Relaxed point defects in Hf3SnO8 (P2)

Each is one defect in a periodic cell, named by the atoms that it adds and removes. Nearby atoms may have rearranged, and its site needn't be the most stable one. Unless it was free, the lattice is the bulk crystal's, which may come from another functional.

O in place of one Sn atom (Hf24O65Sn7, charge +2, atomic moments summing to 1.6 μB), loosely relaxed in r2SCAN:
96
Lattice="9.7646 -5.7285 -0.0118 -9.7646 -5.7285 0.0118 0.0801 -5.7285 -10.4337" pbc="T T T"
Hf -2.335 -8.555 -10.419
O -6.121 -10.177 -9.694
O 3.909 -13.082 -9.556
O -5.847 -13.131 -9.549
O -1.046 -13.041 -9.543
O -1.238 -10.199 -9.485
O 3.631 -10.235 -9.534
O 8.559 -10.244 -9.529
O -0.909 -7.335 -9.519
O 1.346 -14.489 -8.827
O 6.114 -11.868 -8.752
O 6.338 -9.015 -8.759
O 1.181 -11.851 -8.733
O -3.477 -9.008 -8.741
O 1.431 -8.943 -8.731
O -3.751 -11.859 -8.639
O 1.144 -5.908 -8.422
Hf -0.03 -13.376 -7.77
O -8.029 -10.627 -7.755
Sn -2.404 -10.582 -7.82
Sn 2.511 -10.58 -7.829
Sn 7.409 -10.607 -7.839
Hf 0.006 -7.858 -7.75
Hf -4.824 -7.751 -7.801
Hf 4.977 -7.826 -7.829
O -1.085 -11.842 -6.885
O 3.84 -11.837 -6.935
O -1.302 -9.037 -6.875
O 3.597 -8.99 -6.894
O 8.528 -9.038 -6.908
O -6.059 -8.946 -6.868
O 3.792 -6.271 -6.893
O -1.092 -6.203 -6.917
O 1.312 -4.674 -6.482
O 1.124 -13.121 -6.092
O -3.505 -10.227 -6.117
O 1.378 -10.241 -6.128
O 6.284 -10.211 -6.145
O 1.1 -7.409 -6.086
O 6.059 -7.378 -6.118
O -3.728 -7.336 -6.088
Hf -7.153 -8.559 -5.308
Hf -4.813 -11.456 -5.204
Hf 0.07 -11.459 -5.155
Hf 4.949 -11.423 -5.227
Hf -2.457 -8.602 -5.195
Hf 2.473 -8.609 -5.188
Hf 7.379 -8.588 -5.211
Hf -0.063 -5.841 -5.167
O 3.847 -7.367 -4.377
O 3.524 -4.537 -4.395
O -1.012 -13.118 -4.297
O -1.313 -10.247 -4.307
O 3.573 -10.242 -4.313
O -5.918 -7.352 -4.328
O -1.068 -7.385 -4.315
O -1.312 -4.535 -4.304
O 1.351 -3.345 -3.632
O -3.541 -9.028 -3.508
O 1.343 -9.046 -3.497
O 6.256 -9.011 -3.522
O 1.153 -6.184 -3.534
O -3.731 -6.141 -3.487
O 6.035 -6.144 -3.524
O 1.162 -11.89 -3.45
Sn 2.462 -4.869 -2.651
Sn -2.424 -10.599 -2.616
Sn 2.494 -10.604 -2.587
Hf 0.035 -7.767 -2.584
Hf -4.859 -7.736 -2.61
Hf 4.918 -7.737 -2.633
Sn -2.423 -4.855 -2.585
Hf 0.095 -2.105 -2.632
O 3.539 -8.955 -1.778
O -1.259 -9.066 -1.681
O -1.106 -6.157 -1.723
O 8.661 -6.159 -1.744
O -5.957 -6.15 -1.688
O 3.782 -6.142 -1.734
O -1.292 -3.281 -1.674
O 3.562 -3.278 -1.748
O -3.751 -7.387 -0.891
O 5.985 -7.375 -0.909
O 1.084 -7.338 -0.902
O -3.486 -4.515 -0.853
O 1.344 -4.487 -0.941
O 6.266 -4.519 -0.912
O 1.105 -1.626 -0.852
O 1.454 -10.265 -0.809
Hf -0.05 -11.455 -0.121
Hf -2.389 -8.607 -0.004
Hf 2.492 -8.502 -0.043
Hf -4.804 -5.801 0.007
Hf -0.014 -5.691 -0.025
Hf 4.912 -5.724 -0.008
Hf 2.483 -2.876 -0.023

O in place of one Sn atom (Hf24O65Sn7, charge -4), loosely relaxed in r2SCAN:
96
Lattice="9.7646 -5.7285 -0.0118 -9.7646 -5.7285 0.0118 0.0801 -5.7285 -10.4337" pbc="T T T"
Hf -2.38 -14.314 -10.401
Hf -4.807 -11.456 -10.412
Hf 0.114 -11.501 -10.418
Hf -9.629 -11.437 -10.371
Hf 4.953 -11.439 -10.41
Hf 2.49 -8.54 -10.382
Hf 2.556 -14.42 -10.324
O -5.955 -10.098 -9.723
O -5.8 -13.152 -9.58
O -1.254 -10.25 -9.553
O 8.417 -10.258 -9.579
O -0.971 -7.407 -9.585
O -1.03 -13.091 -9.527
O 3.861 -13.052 -9.531
O 3.599 -10.233 -9.533
O 1.622 -6.455 -9.128
O 1.286 -14.634 -8.863
O -3.667 -11.858 -8.702
O 1.174 -11.86 -8.689
O 6.062 -11.861 -8.718
O 1.384 -9.069 -8.704
O -3.418 -8.98 -8.717
O 6.284 -8.998 -8.718
O 0.615 -5.752 -8.289
Hf 0.098 -13.532 -7.818
Sn -2.345 -10.577 -7.827
Sn 2.507 -10.607 -7.818
Sn 7.36 -10.59 -7.818
Hf -4.851 -7.809 -7.816
Hf 0.094 -7.697 -7.84
Hf 4.916 -7.662 -7.771
O 3.834 -11.864 -6.952
O -1.043 -11.847 -6.94
O -1.241 -8.98 -6.926
O 3.614 -9.031 -6.935
O 8.465 -9.016 -6.923
O -6.019 -8.953 -6.786
O 3.883 -6.29 -6.806
O -1.226 -6.214 -6.816
O 1.163 -13.052 -6.119
O -3.439 -10.232 -6.113
O 1.412 -10.221 -6.106
O 6.254 -10.241 -6.088
O -3.749 -7.37 -6.097
O 1.115 -7.381 -6.085
O 6.097 -7.368 -6.08
O 1.203 -4.364 -5.881
Hf -4.862 -11.423 -5.259
Hf -7.288 -8.699 -5.32
Hf 2.53 -8.535 -5.251
Hf 0.062 -11.445 -5.239
Hf -2.372 -8.553 -5.23
Hf 7.375 -8.608 -5.206
Hf -4.86 -5.774 -5.208
Hf 0.046 -5.725 -5.223
O -1.028 -13.095 -4.359
O 3.583 -10.227 -4.358
O -1.292 -10.233 -4.321
O -5.94 -7.36 -4.302
O -1.056 -7.395 -4.26
O 3.855 -7.357 -4.304
O -1.316 -4.523 -4.278
O 3.591 -4.504 -4.263
O 1.375 -8.975 -3.569
O 1.135 -11.816 -3.505
O -3.51 -8.989 -3.53
O 6.251 -8.991 -3.495
O -3.738 -6.142 -3.493
O 1.146 -6.125 -3.473
O 6.054 -6.13 -3.496
O 1.418 -3.205 -3.416
Sn -2.408 -10.57 -2.602
Sn 2.485 -10.55 -2.633
Hf -4.89 -7.762 -2.613
Hf 0.066 -7.756 -2.575
Hf 4.91 -7.71 -2.601
Sn -2.415 -4.879 -2.594
Sn 2.45 -4.819 -2.581
Hf 0.037 -1.995 -2.626
O 3.528 -8.934 -1.804
O -1.316 -8.991 -1.684
O -5.973 -6.121 -1.731
O -1.084 -6.138 -1.704
O 3.796 -6.097 -1.712
O 8.674 -6.112 -1.704
O -1.315 -3.257 -1.716
O 3.562 -3.251 -1.638
O 1.342 -10.224 -0.95
O 1.107 -1.647 -0.96
O -3.756 -7.381 -0.933
O 1.114 -7.355 -0.887
O 5.972 -7.368 -0.861
O -3.501 -4.519 -0.898
O 1.354 -4.5 -0.853
O 6.206 -4.5 -0.921
Hf -2.426 -2.867 -0.008

O in place of one Sn atom (Hf24O65Sn7, charge -6), loosely relaxed in r2SCAN:
96
Lattice="9.7646 -5.7285 -0.0118 -9.7646 -5.7285 0.0118 0.0801 -5.7285 -10.4337" pbc="T T T"
Hf -2.385 -14.344 -10.373
Hf -4.807 -11.476 -10.425
Hf 4.949 -11.482 -10.404
Hf -2.397 -8.579 -10.401
Hf 2.448 -8.523 -10.36
Hf 0.169 -17.004 -10.308
Hf 2.473 -14.515 -10.18
O 3.916 -13.117 -9.677
O -5.994 -10.172 -9.669
O -5.86 -13.127 -9.56
O 8.243 -10.395 -9.595
O -1.264 -10.279 -9.579
O -1.012 -13.149 -9.507
O 3.576 -10.264 -9.541
O -1.074 -7.388 -9.549
O 0.781 -15.117 -9.25
O 1.196 -6.383 -8.868
O -3.672 -11.897 -8.711
O 1.196 -11.943 -8.735
O 5.972 -11.935 -8.673
O 1.377 -9.1 -8.693
O -3.491 -9.043 -8.703
O 6.236 -9.036 -8.713
Hf 0.101 -7.686 -7.891
O 2.508 -14.078 -7.788
Hf 0.349 -13.695 -7.825
Sn 2.504 -10.662 -7.829
Sn -2.294 -10.648 -7.842
Sn 7.303 -10.644 -7.816
Hf -5.104 -7.97 -7.809
Hf 4.904 -7.687 -7.77
O -0.957 -11.934 -6.989
O 3.631 -9.101 -6.969
O 8.498 -9.042 -6.953
O 3.824 -11.93 -6.929
O -1.23 -9.035 -6.946
O -1.09 -6.171 -6.937
O 3.804 -6.396 -6.783
O -5.513 -9.409 -6.392
O -3.221 -10.406 -6.057
O 1.431 -10.264 -6.118
O 6.272 -10.279 -6.079
O -3.746 -7.422 -6.14
O 1.099 -7.399 -6.088
O 6.08 -7.39 -6.112
O 1.078 -13.115 -5.964
O 1.229 -4.443 -5.977
Hf -7.228 -8.789 -5.49
Hf 0.056 -11.478 -5.252
Hf -4.924 -11.277 -5.341
Hf -2.374 -8.621 -5.273
Hf 7.402 -8.579 -5.256
Hf 2.561 -8.517 -5.306
Hf -4.83 -5.84 -5.213
Hf 0.042 -5.748 -5.224
O 3.622 -10.232 -4.394
O -1.087 -13.068 -4.301
O -1.234 -10.213 -4.262
O -5.934 -7.407 -4.331
O -1.066 -7.416 -4.305
O 3.83 -7.333 -4.325
O -1.326 -4.536 -4.31
O 3.501 -4.525 -4.209
O -3.522 -8.997 -3.555
O 1.418 -8.941 -3.606
O 1.15 -11.795 -3.499
O 6.255 -8.96 -3.522
O -3.735 -6.147 -3.482
O 1.098 -6.124 -3.461
O 5.992 -6.071 -3.54
O 1.369 -3.2 -3.457
Sn 2.535 -10.522 -2.671
Sn -2.419 -10.596 -2.605
Hf -4.903 -7.791 -2.618
Hf 0.061 -7.793 -2.602
Hf 4.875 -7.67 -2.63
Sn -2.42 -4.827 -2.606
Sn 2.389 -4.793 -2.562
Hf 0.049 -1.942 -2.596
O 3.551 -8.928 -1.764
O -5.94 -6.122 -1.754
O -1.32 -8.994 -1.657
O -1.105 -6.147 -1.731
O 3.773 -6.069 -1.725
O 8.698 -6.071 -1.691
O -1.332 -3.232 -1.703
O 3.51 -3.216 -1.624
O 1.423 -10.25 -1.023
O 6.163 -4.491 -0.954
O -3.778 -7.417 -0.91
O 1.097 -7.406 -0.892
O 6.005 -7.345 -0.919
O -3.514 -4.536 -0.9
O 1.095 -1.605 -0.898
O 1.305 -4.507 -0.832
Hf -0.009 -5.846 -0.001

O in place of one Sn atom (Hf24O65Sn7, charge +3, atomic moments summing to 0.8 μB), loosely relaxed in r2SCAN:
96
Lattice="9.7646 -5.7285 -0.0118 -9.7646 -5.7285 0.0118 0.0801 -5.7285 -10.4337" pbc="T T T"
O -6.136 -10.17 -9.712
O -5.85 -13.131 -9.553
O 3.944 -13.081 -9.557
O -1.049 -13.035 -9.537
O -1.236 -10.199 -9.482
O 3.627 -10.242 -9.537
O 8.591 -10.217 -9.517
O -0.913 -7.334 -9.518
O 6.134 -11.856 -8.759
O -3.473 -9.009 -8.763
O 6.349 -9.025 -8.769
O 1.465 -14.392 -8.734
O 1.179 -11.854 -8.728
O 1.431 -8.949 -8.729
O -3.758 -11.863 -8.645
O 1.147 -5.923 -8.408
Hf -4.708 -7.669 -7.854
Hf -0.041 -13.38 -7.779
Sn -2.411 -10.592 -7.821
Sn 2.514 -10.58 -7.825
Sn 7.43 -10.585 -7.833
Hf 4.982 -7.837 -7.837
O -8.028 -10.647 -7.747
Hf -0.002 -7.874 -7.746
O 3.822 -11.89 -6.949
O -1.094 -11.838 -6.882
O -1.332 -9.04 -6.873
O 3.61 -9.011 -6.89
O 8.544 -9.043 -6.891
O 3.809 -6.295 -6.9
O -1.096 -6.21 -6.92
O -6.016 -8.974 -6.849
O 1.32 -4.688 -6.476
O -3.613 -10.18 -6.167
O 6.279 -10.212 -6.153
O 1.12 -13.123 -6.08
O 1.37 -10.242 -6.135
O 1.096 -7.42 -6.086
O 6.065 -7.373 -6.122
O -3.727 -7.318 -6.093
Hf 0.058 -11.448 -5.159
Hf 4.944 -11.412 -5.229
Hf -2.467 -8.591 -5.182
Hf 2.469 -8.618 -5.186
Hf 7.382 -8.585 -5.208
Hf -7.22 -8.512 -5.201
Hf -0.065 -5.846 -5.174
Hf 4.942 -5.756 -5.207
O 3.843 -7.372 -4.369
O 3.505 -4.531 -4.427
O -1.015 -13.113 -4.293
O -1.361 -10.258 -4.34
O 3.562 -10.248 -4.317
O -1.073 -7.39 -4.312
O -5.933 -7.346 -4.314
O -1.31 -4.537 -4.306
O 1.35 -3.333 -3.623
O 1.167 -11.892 -3.455
O 1.323 -9.075 -3.508
O -3.549 -9.024 -3.506
O 6.253 -9.023 -3.528
O -3.734 -6.151 -3.509
O 1.159 -6.188 -3.541
O 6.035 -6.157 -3.515
Sn -2.432 -10.598 -2.62
Sn 2.5 -10.604 -2.582
Hf 0.041 -7.768 -2.585
Hf 4.926 -7.755 -2.622
Hf -4.852 -7.738 -2.592
Sn -2.429 -4.871 -2.593
Sn 2.467 -4.886 -2.648
Hf 0.075 -2.084 -2.616
O 3.54 -8.96 -1.775
O 3.557 -3.288 -1.754
O -1.256 -9.07 -1.691
O -5.955 -6.152 -1.693
O -1.108 -6.16 -1.727
O 8.665 -6.155 -1.747
O 3.789 -6.144 -1.735
O -1.293 -3.287 -1.688
O -3.751 -7.382 -0.892
O 5.998 -7.368 -0.909
O 1.08 -7.34 -0.902
O -3.491 -4.516 -0.863
O 1.343 -4.492 -0.95
O 6.272 -4.512 -0.914
O 1.464 -10.263 -0.773
O 1.101 -1.625 -0.849
Hf -0.056 -11.463 -0.111
Hf -2.388 -8.595 -0.012
Hf 2.503 -8.494 -0.041
Hf -4.816 -5.792 0.005
Hf -0.02 -5.694 -0.034
Hf 4.905 -5.704 -0.036
Hf 2.478 -2.878 -0.023
Hf -2.4 -2.84 -0.007

O in place of one Sn atom (Hf24O65Sn7, charge +1, atomic moments summing to 0.8 μB), loosely relaxed in r2SCAN:
96
Lattice="9.7646 -5.7285 -0.0118 -9.7646 -5.7285 0.0118 0.0801 -5.7285 -10.4337" pbc="T T T"
Hf 2.646 -14.38 -10.424
Hf 4.976 -11.458 -10.433
Hf -4.825 -11.421 -10.378
Hf -2.33 -8.562 -10.423
O -6.025 -10.097 -9.664
O 3.88 -13.037 -9.551
O -5.871 -13.104 -9.537
O -1.036 -13.059 -9.532
O -1.221 -10.212 -9.498
O 3.631 -10.211 -9.54
O 8.542 -10.247 -9.537
O -0.907 -7.335 -9.524
O 1.312 -14.55 -8.843
O 6.335 -9.026 -8.755
O 6.101 -11.874 -8.746
O 1.17 -11.836 -8.701
O -3.412 -8.976 -8.715
O 1.435 -8.93 -8.729
O -3.736 -11.87 -8.643
O 1.144 -5.913 -8.435
Hf -0.02 -13.388 -7.773
Sn -2.389 -10.594 -7.833
Sn 2.521 -10.574 -7.832
Sn 7.409 -10.618 -7.844
Hf 0.006 -7.855 -7.758
Hf -4.844 -7.789 -7.828
Hf 4.989 -7.807 -7.847
O -8.01 -10.635 -7.74
O -1.091 -11.854 -6.881
O 3.835 -11.849 -6.943
O -1.281 -9.052 -6.867
O 3.612 -8.983 -6.908
O 8.529 -9.044 -6.907
O 3.789 -6.283 -6.878
O -1.093 -6.209 -6.91
O -6.044 -8.96 -6.818
O 1.316 -4.682 -6.452
O 1.126 -13.129 -6.097
O -3.493 -10.235 -6.12
O 1.38 -10.243 -6.136
O 6.293 -10.227 -6.144
O -3.735 -7.352 -6.104
O 1.099 -7.411 -6.091
O 6.053 -7.383 -6.115
Hf -7.149 -8.544 -5.28
Hf 0.059 -11.453 -5.172
Hf -4.81 -11.437 -5.203
Hf 4.949 -11.441 -5.242
Hf -2.456 -8.599 -5.2
Hf 2.484 -8.605 -5.204
Hf 7.371 -8.596 -5.213
Hf -0.07 -5.864 -5.148
O 3.849 -7.358 -4.392
O 3.524 -4.538 -4.385
O -1.018 -13.122 -4.31
O -1.322 -10.253 -4.308
O 3.569 -10.251 -4.344
O -1.061 -7.404 -4.297
O -5.914 -7.345 -4.311
O -1.313 -4.544 -4.299
O 1.35 -3.342 -3.624
O 1.163 -11.902 -3.478
O 1.336 -9.051 -3.539
O -3.548 -9.017 -3.513
O 6.259 -9.005 -3.519
O 1.159 -6.187 -3.522
O -3.722 -6.139 -3.496
O 6.037 -6.139 -3.527
Sn -2.436 -10.584 -2.613
Sn 2.487 -10.601 -2.616
Hf -4.847 -7.708 -2.57
Hf 4.91 -7.734 -2.633
Sn -2.426 -4.859 -2.571
Sn 2.463 -4.866 -2.645
Hf 0.085 -2.097 -2.64
Hf 0.072 -7.785 -2.543
O 3.535 -8.959 -1.816
O 8.645 -6.162 -1.758
O 3.809 -6.114 -1.752
O -1.283 -9.052 -1.682
O -1.088 -6.16 -1.721
O -5.962 -6.129 -1.697
O -1.289 -3.279 -1.684
O 3.551 -3.257 -1.746
O 1.363 -10.248 -0.913
O -3.761 -7.375 -0.877
O 1.106 -7.371 -0.868
O 5.98 -7.376 -0.906
O -3.492 -4.502 -0.852
O 1.353 -4.49 -0.932
O 6.253 -4.511 -0.909
O 1.094 -1.619 -0.862
Hf -0.063 -11.433 -0.142
Hf -2.419 -8.584 -0.008
Hf 0.019 -5.725 -0.021
Hf 2.475 -2.857 -0.021

O in place of one Sn atom (Hf24O65Sn7, charge -1, atomic moments summing to 0.9 μB), loosely relaxed in r2SCAN:
96
Lattice="9.7646 -5.7285 -0.0118 -9.7646 -5.7285 0.0118 0.0801 -5.7285 -10.4337" pbc="T T T"
Hf 0.093 -11.49 -10.425
Hf 4.973 -11.461 -10.418
Hf -2.311 -8.559 -10.411
Hf 2.526 -14.396 -10.311
O -5.97 -10.088 -9.727
O -5.858 -13.116 -9.589
O -1.047 -13.075 -9.53
O 3.868 -13.045 -9.539
O 8.513 -10.253 -9.54
O -1.248 -10.225 -9.51
O 3.649 -10.208 -9.51
O -0.872 -7.35 -9.495
O 1.263 -14.693 -8.847
O 6.117 -11.886 -8.751
O 6.287 -9.049 -8.791
O -3.762 -11.883 -8.66
O 1.17 -11.863 -8.699
O -3.408 -8.989 -8.711
O 1.409 -9.013 -8.725
O 1.569 -6.276 -8.569
Hf 4.962 -7.868 -7.936
Hf 0.088 -13.534 -7.827
O -7.271 -11.245 -7.833
Sn -2.396 -10.62 -7.827
Sn 2.503 -10.608 -7.829
Sn 7.401 -10.623 -7.83
Hf -4.846 -7.803 -7.82
Hf 0.046 -7.866 -7.725
O 3.39 -6.268 -7.134
O 3.838 -11.86 -6.958
O -1.002 -6.157 -6.981
O -1.112 -11.887 -6.908
O -1.281 -9.051 -6.865
O 3.595 -9.005 -6.932
O 8.412 -8.988 -6.947
O -6.028 -8.959 -6.806
O 5.875 -7.345 -6.162
O 1.14 -13.045 -6.121
O -3.507 -10.252 -6.116
O 1.36 -10.208 -6.144
O 6.252 -10.223 -6.148
O 1.105 -7.385 -6.06
O -3.711 -7.348 -6.115
O 1.209 -4.357 -5.922
Hf -7.285 -8.669 -5.336
Hf 0.033 -11.463 -5.241
Hf -2.42 -8.571 -5.178
Hf 2.488 -8.6 -5.216
Hf 7.317 -8.56 -5.246
Hf -4.85 -5.764 -5.219
Hf 0.038 -5.689 -5.216
Hf -4.811 -11.42 -5.145
O 3.561 -10.243 -4.356
O 3.834 -7.335 -4.383
O -1.055 -13.108 -4.326
O -1.327 -10.255 -4.312
O -5.92 -7.365 -4.322
O -1.079 -7.38 -4.303
O -1.363 -4.481 -4.334
O 3.566 -4.53 -4.313
O 1.116 -11.83 -3.489
O -3.541 -9.006 -3.51
O 1.346 -8.996 -3.545
O 6.225 -8.96 -3.531
O -3.737 -6.117 -3.493
O 1.139 -6.116 -3.486
O 6.033 -6.101 -3.541
O 1.417 -3.216 -3.42
Sn -2.41 -10.555 -2.6
Sn 2.471 -10.564 -2.625
Hf -4.891 -7.718 -2.611
Hf 0.056 -7.713 -2.601
Hf 4.861 -7.741 -2.594
Sn -2.418 -4.828 -2.606
Sn 2.456 -4.832 -2.6
Hf 0.064 -2.008 -2.625
O 3.508 -8.946 -1.804
O -1.294 -8.999 -1.7
O -5.976 -6.118 -1.729
O -1.098 -6.114 -1.719
O 3.811 -6.101 -1.738
O 8.671 -6.1 -1.681
O 3.582 -3.269 -1.677
O -1.299 -3.232 -1.692
O 1.362 -10.259 -0.913
O -3.756 -7.379 -0.909
O 1.084 -7.363 -0.889
O 5.981 -7.379 -0.898
O -3.477 -4.48 -0.881
O 1.367 -4.514 -0.867
O 6.257 -4.525 -0.909
O 1.097 -1.61 -0.845
Hf -0.006 -11.419 -0.041
Hf -2.417 -8.571 -0.033
Hf -4.875 -5.689 0.002
Hf 2.438 -2.87 -0.004

O in place of one Sn atom (Hf24O65Sn7, charge -3, atomic moments summing to 0.9 μB), loosely relaxed in r2SCAN:
96
Lattice="9.7646 -5.7285 -0.0118 -9.7646 -5.7285 0.0118 0.0801 -5.7285 -10.4337" pbc="T T T"
Hf -2.389 -14.299 -10.409
Hf -4.802 -11.452 -10.422
Hf 0.092 -11.494 -10.432
Hf 4.958 -11.458 -10.402
Hf -2.324 -8.582 -10.422
Hf 2.54 -8.575 -10.425
Hf 2.539 -14.398 -10.334
O -6.018 -10.135 -9.737
O -5.774 -13.173 -9.6
O 8.457 -10.243 -9.568
O -1.043 -13.072 -9.529
O 3.869 -13.072 -9.529
O -1.232 -10.22 -9.498
O 3.587 -10.246 -9.532
O -0.949 -7.378 -9.534
O -7.85 -11.785 -9.232
O 1.264 -14.632 -8.872
O -3.694 -11.868 -8.7
O 6.078 -11.867 -8.718
O 1.164 -11.818 -8.696
O -3.42 -8.992 -8.709
O 6.291 -9.007 -8.727
O 1.435 -8.893 -8.693
O 0.854 -5.862 -8.408
Hf 0.086 -13.512 -7.816
Sn -2.386 -10.612 -7.811
Sn 2.505 -10.588 -7.814
Sn 7.366 -10.58 -7.829
Hf -4.846 -7.805 -7.805
Hf 4.913 -7.687 -7.775
Hf -0.029 -7.827 -7.747
O 3.834 -11.866 -6.958
O -1.063 -11.858 -6.916
O 3.628 -9.062 -6.926
O -1.293 -9.047 -6.858
O 8.468 -9.013 -6.928
O -1.125 -6.187 -6.917
O -6.033 -8.952 -6.799
O 3.849 -6.348 -6.791
O 1.154 -13.05 -6.117
O 6.277 -10.253 -6.095
O -3.481 -10.248 -6.102
O 1.374 -10.203 -6.134
O -3.731 -7.37 -6.092
O 1.082 -7.392 -6.089
O 6.09 -7.385 -6.086
O 1.203 -4.375 -5.911
Hf -7.292 -8.708 -5.327
Hf 2.531 -8.521 -5.265
Hf 4.88 -5.729 -5.263
Hf 0.056 -11.451 -5.222
Hf -2.433 -8.591 -5.159
Hf 7.383 -8.607 -5.205
Hf -4.861 -5.762 -5.219
Hf 0.047 -5.723 -5.219
O 3.571 -10.226 -4.372
O -1.013 -13.113 -4.327
O -1.316 -10.258 -4.293
O -5.936 -7.361 -4.32
O -1.074 -7.409 -4.277
O 3.85 -7.373 -4.285
O -1.322 -4.532 -4.286
O 3.569 -4.524 -4.283
O 1.373 -8.97 -3.592
O 1.135 -11.82 -3.486
O -3.546 -9.009 -3.494
O 6.256 -8.997 -3.494
O -3.746 -6.135 -3.493
O 1.14 -6.14 -3.48
O 6.042 -6.144 -3.488
O 1.412 -3.221 -3.407
Sn -2.436 -10.589 -2.583
Sn 2.484 -10.529 -2.647
Hf 0.054 -7.773 -2.585
Hf -4.906 -7.731 -2.619
Hf 4.918 -7.723 -2.589
Sn -2.42 -4.87 -2.592
Sn 2.45 -4.845 -2.589
Hf 0.058 -2.002 -2.604
O 3.537 -8.945 -1.793
O -1.333 -9.003 -1.683
O -5.999 -6.121 -1.728
O -1.095 -6.14 -1.713
O 3.795 -6.108 -1.703
O 8.664 -6.118 -1.688
O -1.301 -3.258 -1.694
O 3.577 -3.273 -1.67
O 1.291 -10.163 -1.008
O -3.761 -7.368 -0.937
O 5.983 -7.371 -0.852
O 1.097 -7.344 -0.893
O -3.486 -4.511 -0.876
O 1.356 -4.501 -0.856
O 6.216 -4.512 -0.891
O 1.089 -1.631 -0.867
Hf 0.026 -11.38 -0.016

O in place of one Sn atom (Hf24O65Sn7, charge -5, atomic moments summing to 0.9 μB), loosely relaxed in r2SCAN:
96
Lattice="9.7646 -5.7285 -0.0118 -9.7646 -5.7285 0.0118 0.0801 -5.7285 -10.4337" pbc="T T T"
Hf -2.377 -14.344 -10.391
Hf 0.085 -11.577 -10.415
Hf -4.824 -11.46 -10.424
Hf 4.935 -11.461 -10.405
Hf -2.378 -8.588 -10.414
Hf 0.19 -17.034 -10.326
Hf 2.499 -14.493 -10.313
Hf 2.412 -8.494 -10.334
O -5.999 -10.139 -9.676
O -5.864 -13.119 -9.558
O 3.884 -13.104 -9.641
O 8.31 -10.363 -9.584
O -1.265 -10.294 -9.567
O -1.074 -7.381 -9.551
O -1.004 -13.167 -9.492
O 3.564 -10.253 -9.546
O 0.911 -15.077 -9.204
O 1.238 -6.469 -8.923
O 1.248 -12.044 -8.718
O -3.711 -11.879 -8.688
O 5.985 -11.931 -8.685
O 1.336 -9.146 -8.696
O -3.473 -9.034 -8.708
O 6.241 -9.039 -8.724
Hf 0.085 -7.705 -7.886
Hf 0.271 -13.732 -7.816
Sn 2.5 -10.675 -7.833
Sn -2.328 -10.635 -7.829
Sn 7.311 -10.642 -7.833
Hf -5.012 -7.912 -7.817
Hf 4.901 -7.706 -7.788
O -7.087 -8.375 -7.542
O -0.991 -11.921 -6.994
O 3.637 -9.123 -6.993
O 8.471 -9.036 -6.953
O -1.077 -6.158 -6.959
O 3.856 -11.899 -6.94
O -1.251 -9.041 -6.927
O 3.736 -6.511 -6.704
O -5.553 -9.452 -6.48
O -3.313 -10.376 -6.051
O 6.282 -10.283 -6.089
O 1.432 -10.25 -6.126
O -3.752 -7.431 -6.133
O 1.081 -7.388 -6.099
O 6.069 -7.391 -6.109
O 1.058 -13.104 -5.998
O 1.209 -4.394 -5.997
Hf -7.244 -8.756 -5.411
Hf 2.586 -8.472 -5.352
Hf 0.045 -11.456 -5.276
Hf -4.935 -11.375 -5.3
Hf -2.379 -8.618 -5.241
Hf 7.384 -8.585 -5.238
Hf -4.828 -5.817 -5.211
Hf 0.05 -5.727 -5.238
O 3.626 -10.215 -4.412
O -1.094 -13.063 -4.32
O -1.261 -10.218 -4.277
O -5.931 -7.403 -4.335
O -1.071 -7.396 -4.309
O 3.838 -7.343 -4.275
O -1.324 -4.53 -4.309
O 3.521 -4.529 -4.215
O 1.425 -8.925 -3.635
O 1.138 -11.8 -3.531
O -3.526 -8.994 -3.529
O 6.252 -8.975 -3.515
O -3.731 -6.151 -3.483
O 1.105 -6.104 -3.475
O 6 -6.094 -3.523
O 1.381 -3.194 -3.47
Sn 2.516 -10.527 -2.716
Sn -2.417 -10.594 -2.599
Hf -4.909 -7.779 -2.598
Hf 0.069 -7.782 -2.624
Hf 4.897 -7.69 -2.604
Sn -2.411 -4.847 -2.599
Hf 0.035 -1.944 -2.621
Sn 2.397 -4.788 -2.549
O 3.532 -8.934 -1.769
O -5.949 -6.104 -1.764
O -1.316 -8.987 -1.671
O -1.095 -6.149 -1.708
O 3.777 -6.072 -1.715
O 8.697 -6.076 -1.694
O -1.331 -3.234 -1.712
O 3.495 -3.203 -1.613
O 1.401 -10.252 -1.06
O -3.781 -7.407 -0.9
O 1.102 -7.391 -0.917
O 5.993 -7.351 -0.889
O -3.519 -4.533 -0.902
O 6.178 -4.496 -0.937
O 1.089 -1.6 -0.937
O 1.299 -4.504 -0.826
